Relaxed structures: Sc2SiS

In Sc2SiS, every S atom was replaced by O or Se. Each began in the structure of Sc2SiS, and the atoms and the lattice relaxed within its symmetry.

Sc2SiS (R-3m), relaxed in PBEsol (VASP):
{"group": "R-3m", "cell": {"a": 3.679, "c": 18.837}, "sites": [["S", "3b", 0, 0, 0.5], ["Sc", "6c", 0, 0, 0.2485], ["Si", "3a", 0, 0, 0]]}

Sc2SiS (R-3m), relaxed in SCAN+rVV10 (VASP):
{"group": "R-3m", "cell": {"a": 3.73, "c": 18.925}, "sites": [["S", "3b", 0, 0, 0.5], ["Sc", "6c", 0, 0, 0.2499], ["Si", "3a", 0, 0, 0]]}

Sc2SiO (R-3m), unstable to distortion according to a learned potential, relaxed in r2SCAN (VASP):
{"group": "R-3m", "cell": {"a": 3.221, "c": 19.74}, "sites": [["O", "3b", 0, 0, 0.5], ["Sc", "6c", 0, 0, 0.2314], ["Si", "3a", 0, 0, 0]]}

Sc2SiO (R-3m), unstable to distortion according to a learned potential, relaxed in PBEsol (VASP):
{"group": "R-3m", "cell": {"a": 3.168, "c": 19.825}, "sites": [["O", "3b", 0, 0, 0.5], ["Sc", "6c", 0, 0, 0.2303], ["Si", "3a", 0, 0, 0]]}

Sc2SiO (R-3m), unstable to distortion according to a learned potential, relaxed in SCAN+rVV10 (VASP):
{"group": "R-3m", "cell": {"a": 3.196, "c": 19.795}, "sites": [["O", "3b", 0, 0, 0.5], ["Sc", "6c", 0, 0, 0.2312], ["Si", "3a", 0, 0, 0]]}

Sc2SiSe (R-3m), relaxed in SCAN+rVV10 (VASP):
{"group": "R-3m", "cell": {"a": 3.834, "c": 19.306}, "sites": [["Sc", "6c", 0, 0, 0.2548], ["Se", "3b", 0, 0, 0.5], ["Si", "3a", 0, 0, 0]]}

Sc2SiSe (R-3m), held on the lattice of Sc2SiS, relaxed in r2SCAN (VASP):
{"group": "R-3m", "cell": {"a": 3.754, "c": 18.962}, "sites": [["Sc", "6c", 0, 0, 0.2537], ["Se", "3b", 0, 0, 0.5], ["Si", "3a", 0, 0, 0]]}

Sc2SiSe (R-3m), held on the lattice of Sc2SiS, relaxed in PBEsol (VASP):
{"group": "R-3m", "cell": {"a": 3.679, "c": 18.837}, "sites": [["Sc", "6c", 0, 0, 0.2525], ["Se", "3b", 0, 0, 0.5], ["Si", "3a", 0, 0, 0]]}

Sc2SiSe (R-3m), held on the lattice of Sc2SiS, relaxed in SCAN+rVV10 (VASP):
{"group": "R-3m", "cell": {"a": 3.73, "c": 18.923}, "sites": [["Sc", "6c", 0, 0, 0.2536], ["Se", "3b", 0, 0, 0.5], ["Si", "3a", 0, 0, 0]]}
